Relaxed crystal structures

CuTa2Se4 (Pmc21), relaxed in r2SCAN:
{"group": "Pmc2_1", "cell": {"a": 3.513, "b": 6.06, "c": 13.639}, "sites": [["Ta", "2a", 0, 0.322, 0.25], ["Ta", "2b", 0.5, 0.8422, 0.2522], ["Se", "2a", 0, 0.6727, 0.134], ["Se", "2a", 0, 0.6627, 0.3691], ["Se", "2b", 0.5, 0.1558, 0.126], ["Se", "2b", 0.5, 0.169, 0.3728], ["Cu", "2a", 0, 0.3434, 0.0387]]}

CuTa3Se6 (Cmc21), relaxed in r2SCAN:
{"group": "Cmc2_1", "cell": {"a": 10.469, "b": 6.042, "c": 13.568}, "sites": [["Ta", "4a", 0, 0.3277, 0.25], ["Ta", "8b", 0.3305, 0.3362, 0.2528], ["Se", "4a", 0, 0.6785, 0.1324], ["Se", "8b", 0.3272, 0.6611, 0.1284], ["Se", "4a", 0, 0.6643, 0.3712], ["Se", "8b", 0.3346, 0.6679, 0.374], ["Cu", "4a", 0, 0.3367, 0.042]]}

CuW3Se6 (Cmc21), relaxed in r2SCAN:
{"group": "Cmc2_1", "cell": {"a": 10.008, "b": 5.771, "c": 14.016}, "sites": [["W", "4a", 0, 0.33, 0.25], ["W", "8b", 0.3293, 0.3412, 0.2516], ["Se", "4a", 0, 0.6801, 0.133], ["Se", "8b", 0.3285, 0.6666, 0.1291], ["Se", "4a", 0, 0.6696, 0.3656], ["Se", "8b", 0.3342, 0.6718, 0.3712], ["Cu", "4a", 0, 0.3444, 0.0317]]}

CuTa3Se6 (P-62m), relaxed in r2SCAN:
{"group": "P-62m", "cell": {"a": 6.037, "c": 7.619}, "sites": [["Ta", "3f", 0.3476, 0, 0], ["Se", "2e", 0, 0, 0.2054], ["Se", "4h", "1/3", "2/3", 0.2206], ["Cu", "1b", 0, 0, 0.5]]}

CuHf3Se6 (P-31m), relaxed in r2SCAN:
{"group": "P-31m", "cell": {"a": 6.463, "c": 6.238}, "sites": [["Hf", "1a", 0, 0, 0], ["Hf", "2c", "1/3", "2/3", 0], ["Se", "6k", 0.3351, 0, 0.2561], ["Cu", "1b", 0, 0, 0.5]]}
